Relaxed structures: Cmcm TiSi2(001) on P42/m PdS(110)

5 cells of TiSi2(001) on 2 of PdS(110), with [510] along [1-11]; the film is strained by +3.5% and −2.0% in the plane and −0.7% along its normal. The learned potential PET-MAD placed the film on the substrate, for up to three pairs of terminations. DFT then relaxed up to 6 Å on each side of the interface, with the rest of the substrate held and the rest of the film rigid, and the same atoms of each slab alone.

The interface (80 Pd, 80 S, 70 Si and 35 Ti atoms), relaxed in r2SCAN+rVV10:
265
Lattice="6.6154 9.1186 0 -6.6154 9.1186 0 0 0 48" pbc="T T F"
S -1.574 5.089 6.693
S 1.57 5.088 6.69
S -1.574 14.208 6.693
S 1.57 14.206 6.69
Pd -0.003 3.591 7.736
Pd 0 6.391 7.714
Pd -0.003 12.71 7.736
Pd 0 15.509 7.714
Pd -3.309 5.82 8.063
Pd 3.306 5.82 8.063
S -4.834 11.378 8.324
S -1.787 11.374 8.324
S 1.782 11.378 8.324
S 4.829 11.374 8.324
Pd -5.064 9.228 9.041
Pd -1.554 9.227 9.041
Pd 1.551 9.228 9.041
Pd 5.061 9.227 9.041
S -4.913 6.943 9.428
S -1.702 6.941 9.425
S 1.702 6.943 9.428
S 4.913 6.941 9.425
Pd -3.309 12.434 9.779
Pd 3.307 12.434 9.779
Pd -0.001 5.561 10.311
Pd -0.001 14.679 10.311
Pd -0.001 2.309 11.204
S -1.549 4.033 11.194
S 1.547 4.033 11.196
Pd -3.307 6.835 11.2
Pd 3.309 6.835 11.2
Pd -0.001 11.428 11.204
S -1.549 13.152 11.194
S 1.547 13.151 11.196
S -5.112 9.688 11.275
S -1.505 9.686 11.276
S 1.503 9.688 11.275
S 5.111 9.686 11.276
Pd 0 8.156 12.243
Pd 0 17.275 12.243
Pd -3.308 10.367 12.529
Pd 3.308 10.367 12.529
S -4.823 6.844 12.971
S -1.793 6.844 12.971
S 1.793 6.844 12.971
S 4.823 6.844 12.971
Pd -1.654 4.559 13.492
Pd 1.654 4.559 13.492
Pd -1.654 13.678 13.492
Pd 1.654 13.678 13.492
S -4.823 11.393 14.012
S -1.793 11.393 14.012
S 1.793 11.393 14.012
S 4.823 11.393 14.012
Pd -3.308 7.87 14.454
Pd 3.308 7.87 14.454
Pd 0 0.963 14.74
Pd 0 10.081 14.74
S -1.515 5.08 15.776
S 1.515 5.08 15.776
Pd 0 6.839 15.771
S -5.1 8.598 15.766
S -1.515 8.598 15.766
S 1.515 8.598 15.766
S 5.1 8.598 15.766
Pd -3.308 11.398 15.771
Pd 3.308 11.398 15.771
S -1.515 14.199 15.776
S 1.515 14.199 15.776
Pd 0 15.958 15.771
Pd 0 3.597 16.802
Pd 0 12.715 16.802
Pd -3.308 5.808 17.088
Pd 3.308 5.808 17.088
S -4.823 11.403 17.53
S -1.793 11.403 17.53
S 1.793 11.403 17.53
S 4.823 11.403 17.53
Pd -4.962 9.119 18.051
Pd -1.654 9.119 18.051
Pd 1.654 9.119 18.051
Pd 4.962 9.119 18.051
S -4.823 6.834 18.572
S -1.793 6.834 18.572
S 1.793 6.834 18.572
S 4.823 6.834 18.572
Pd -3.308 12.43 19.013
Pd 3.308 12.43 19.013
Pd 0 5.522 19.299
Pd 0 14.64 19.299
Pd 0 2.28 20.33
S -1.515 4.038 20.326
S 1.515 4.038 20.326
Pd -3.308 6.839 20.33
Pd 3.308 6.839 20.33
S -5.1 9.639 20.335
S -1.515 9.639 20.335
S 1.515 9.639 20.335
S 5.1 9.639 20.335
Pd 0 11.398 20.33
S -1.515 13.157 20.326
S 1.515 13.157 20.326
Pd 0 8.156 21.362
Pd 0 17.275 21.362
Pd -3.308 10.367 21.648
Pd 3.308 10.367 21.648
S -4.823 6.844 22.089
S -1.793 6.844 22.089
S 1.793 6.844 22.089
S 4.823 6.844 22.089
Pd -1.654 4.559 22.61
Pd 1.654 4.559 22.61
Pd -1.654 13.678 22.61
Pd 1.654 13.678 22.61
S -4.823 11.393 23.131
S -1.793 11.393 23.131
S 1.793 11.393 23.131
S 4.823 11.393 23.131
Pd -3.308 7.87 23.573
Pd 3.308 7.87 23.573
Pd 0.01 10.029 23.813
Pd -0.029 0.937 23.856
S -5.146 8.548 24.809
S -1.503 8.566 24.818
S 1.518 8.541 24.873
Pd -3.333 11.354 24.856
Pd 3.321 11.368 24.877
S -1.601 14.255 24.928
S 1.52 14.252 24.889
Pd -0.051 15.969 24.939
S -1.558 5.034 24.969
S 1.524 5.061 24.957
Pd -0.029 6.797 24.965
S 5.046 8.606 24.99
Pd -0.032 3.503 25.888
Pd -0.073 12.8 25.858
Pd -3.361 5.6 26.416
Pd 3.3 5.837 26.392
S -4.962 11.142 26.495
S 1.714 11.37 26.475
S -1.826 11.481 26.59
S 4.83 11.315 26.723
Pd -0.96 9.433 26.916
Pd -5.095 8.916 27.081
Pd 1.863 9.169 27.224
Pd 4.837 9.109 27.491
S 1.746 6.912 27.724
S 1.718 15.856 27.731
Pd -3.623 12.338 27.871
S 4.793 6.906 28.159
Pd -0.105 14.446 28.243
Pd 3.102 11.808 28.395
S -1.439 7.906 28.491
S -2.358 4.918 28.716
Pd -0.172 5.918 28.69
S 0.722 3.554 28.919
S 0.955 12.387 29.084
S -1.854 13.082 29.178
Pd -3.778 7.937 29.518
Si 3.113 9.515 29.452
Pd 2.917 6.464 29.751
Si -3.287 5.835 30.548
Si -3.054 9.958 30.584
Ti -0.984 4.206 30.705
Ti -1.054 8.046 30.747
Si 1 9.682 30.729
Ti 5.569 9.82 30.717
Si 3.594 11.634 30.733
Ti -1.047 15.171 30.718
Si 0.819 17.104 30.727
Si 1.008 2.413 30.771
Ti -0.902 11.539 30.773
Si -3.279 13.475 30.771
Si 0.874 6.193 30.878
Si 1.03 13.554 30.883
Si 4.837 7.931 32.286
Si -1.657 6.106 32.36
Si -1.497 2.456 32.501
Si 0.944 4.287 32.465
Ti -3.69 7.966 32.493
Si 0.983 7.978 32.474
Si -5.671 9.72 32.48
Si -1.639 9.781 32.48
Ti 2.959 9.796 32.495
Ti -3.697 11.605 32.508
Si 1.005 11.589 32.464
Si -1.569 13.398 32.492
Si 0.916 15.352 32.511
Ti 2.922 6.095 32.606
Ti 2.93 13.425 32.55
Ti -1.025 4.295 34.239
Si -3.133 6.138 34.247
Ti -1.008 7.944 34.243
Si 3.497 7.952 34.233
Ti 5.596 9.742 34.249
Si 0.943 2.468 34.255
Si 0.932 6.116 34.263
Si -5.67 7.961 34.276
Si -3.157 9.76 34.277
Si 0.961 9.777 34.266
Ti -1.007 11.572 34.256
Si 3.478 11.582 34.262
Si -3.141 13.404 34.279
Si 0.934 13.414 34.261
Ti -1.02 15.254 34.251
Si -1.551 2.462 36.031
Si 0.953 4.301 36.031
Si -1.551 6.109 36.031
Ti 2.92 6.123 36.031
Ti -3.695 7.947 36.031
Si 0.953 7.949 36.031
Si 5.065 7.933 36.031
Si -5.662 9.773 36.031
Si -1.551 9.757 36.031
Ti 2.92 9.771 36.031
Ti -3.695 11.595 36.031
Si 0.953 11.596 36.031
Si -1.551 13.404 36.031
Ti 2.92 13.418 36.031
Si 0.953 15.244 36.031
Ti -0.999 4.294 37.749
Ti -0.999 7.941 37.749
Ti 5.617 9.765 37.749
Ti -0.999 11.589 37.749
Ti -0.999 15.236 37.749
Si 0.961 2.471 37.776
Si -3.165 6.12 37.782
Si 0.961 6.118 37.776
Si -5.655 7.942 37.776
Si 3.451 7.944 37.782
Si -3.165 9.768 37.782
Si 0.961 9.766 37.776
Si 3.451 11.591 37.782
Si -3.165 13.415 37.782
Si 0.961 13.413 37.776
Si -1.54 2.471 39.523
Si -1.54 6.119 39.523
Si 5.075 7.943 39.523
Si -1.54 9.766 39.523
Si -1.54 13.414 39.523
Si 0.953 4.295 39.576
Ti 2.942 6.122 39.551
Ti -3.673 7.945 39.551
Si 0.953 7.943 39.576
Si -5.662 9.766 39.576
Ti 2.942 9.769 39.551
Ti -3.673 11.593 39.551
Si 0.953 11.59 39.576
Ti 2.942 13.416 39.551
Si 0.953 15.238 39.576
Si 0.935 2.47 41.246
Ti -1.036 4.297 41.233
Si 0.935 6.117 41.246
Si -5.68 7.941 41.246
Ti -1.036 7.945 41.233
Si 0.935 9.765 41.246
Ti 5.579 9.768 41.233
Ti -1.036 11.592 41.233
Si 0.935 13.412 41.246
Ti -1.036 15.24 41.233
Si -2.947 6.118 41.42
Si 3.668 7.941 41.42
Si -2.947 9.765 41.42
Si 3.668 11.589 41.42
Si -2.947 13.413 41.42

The strained slab of Cmcm TiSi2(001) alone (70 Si and 35 Ti atoms), relaxed in r2SCAN+rVV10:
105
Lattice="6.6154 9.1186 0 -6.6154 9.1186 0 0 0 25.6" pbc="T T F"
Si 3.218 9.568 7.046
Si -2.906 6.095 7.809
Si -2.899 9.736 7.776
Si 3.674 11.74 7.783
Si -2.922 13.439 7.828
Si 1.002 2.474 7.943
Si -5.731 7.926 7.93
Si 1.018 9.721 7.878
Si 1.015 13.379 7.932
Ti -0.933 4.298 8.004
Si 1.032 6.051 7.962
Ti -0.956 7.902 7.99
Ti 5.639 9.834 7.973
Ti -0.967 11.559 8.001
Ti -0.926 15.092 8.001
Si 4.958 7.891 9.489
Si 1.051 4.267 9.632
Ti -3.61 7.916 9.637
Si 1.106 7.922 9.573
Si -5.594 9.746 9.592
Ti -3.598 11.568 9.632
Si 1.054 11.57 9.603
Si 1.03 15.214 9.603
Si -1.483 2.471 9.682
Ti 3.023 6.037 9.706
Si -1.493 6.099 9.685
Si -1.535 9.735 9.667
Ti 3.026 9.825 9.737
Si -1.489 13.365 9.698
Ti 3.014 13.408 9.674
Si 1.025 2.442 11.431
Ti -0.932 4.276 11.446
Si -3.077 6.113 11.44
Si 1.035 6.096 11.436
Si -5.603 7.917 11.411
Ti -0.921 7.923 11.427
Si 3.571 7.915 11.404
Si -3.088 9.735 11.435
Si 1.034 9.742 11.431
Ti 5.68 9.728 11.422
Ti -0.934 11.545 11.437
Si 1.023 13.393 11.431
Ti -0.941 15.219 11.439
Si 3.547 11.592 11.458
Si -3.079 13.37 11.452
Si -1.474 2.438 13.206
Si 1.03 4.278 13.206
Si -1.474 6.086 13.206
Ti 2.997 6.1 13.206
Ti -3.619 7.923 13.206
Si 1.03 7.925 13.206
Si 5.142 7.909 13.206
Si -5.586 9.749 13.206
Si -1.474 9.733 13.206
Ti 2.997 9.747 13.206
Ti -3.619 11.571 13.206
Si 1.03 11.573 13.206
Si -1.474 13.38 13.206
Ti 2.997 13.395 13.206
Si 1.03 15.22 13.206
Ti -0.922 4.27 14.924
Ti -0.922 7.917 14.924
Ti 5.694 9.741 14.924
Ti -0.922 11.565 14.924
Ti -0.922 15.212 14.924
Si 1.038 2.447 14.951
Si -3.088 6.097 14.957
Si 1.038 6.094 14.951
Si -5.578 7.918 14.951
Si 3.527 7.92 14.957
Si -3.088 9.744 14.957
Si 1.038 9.742 14.951
Si 3.527 11.568 14.957
Si -3.088 13.392 14.957
Si 1.038 13.389 14.951
Si -1.463 2.448 16.698
Si -1.463 6.095 16.698
Ti 3.019 6.098 16.726
Ti -3.596 7.921 16.726
Si 5.152 7.919 16.698
Si -1.463 9.743 16.698
Ti 3.019 9.745 16.726
Ti -3.596 11.569 16.726
Si -1.463 13.39 16.698
Ti 3.019 13.393 16.726
Si 1.03 4.271 16.751
Si 1.03 7.919 16.751
Si -5.585 9.743 16.751
Si 1.03 11.566 16.751
Si 1.03 15.214 16.751
Si 1.012 2.446 18.421
Ti -0.959 4.274 18.408
Si 1.012 6.094 18.421
Si -5.604 7.917 18.421
Ti -0.959 7.921 18.408
Si 1.012 9.741 18.421
Ti 5.656 9.745 18.408
Ti -0.959 11.568 18.408
Si 1.012 13.389 18.421
Ti -0.959 15.216 18.408
Si -2.87 6.094 18.595
Si 3.745 7.918 18.595
Si -2.87 9.742 18.595
Si 3.745 11.565 18.595
Si -2.871 13.389 18.595
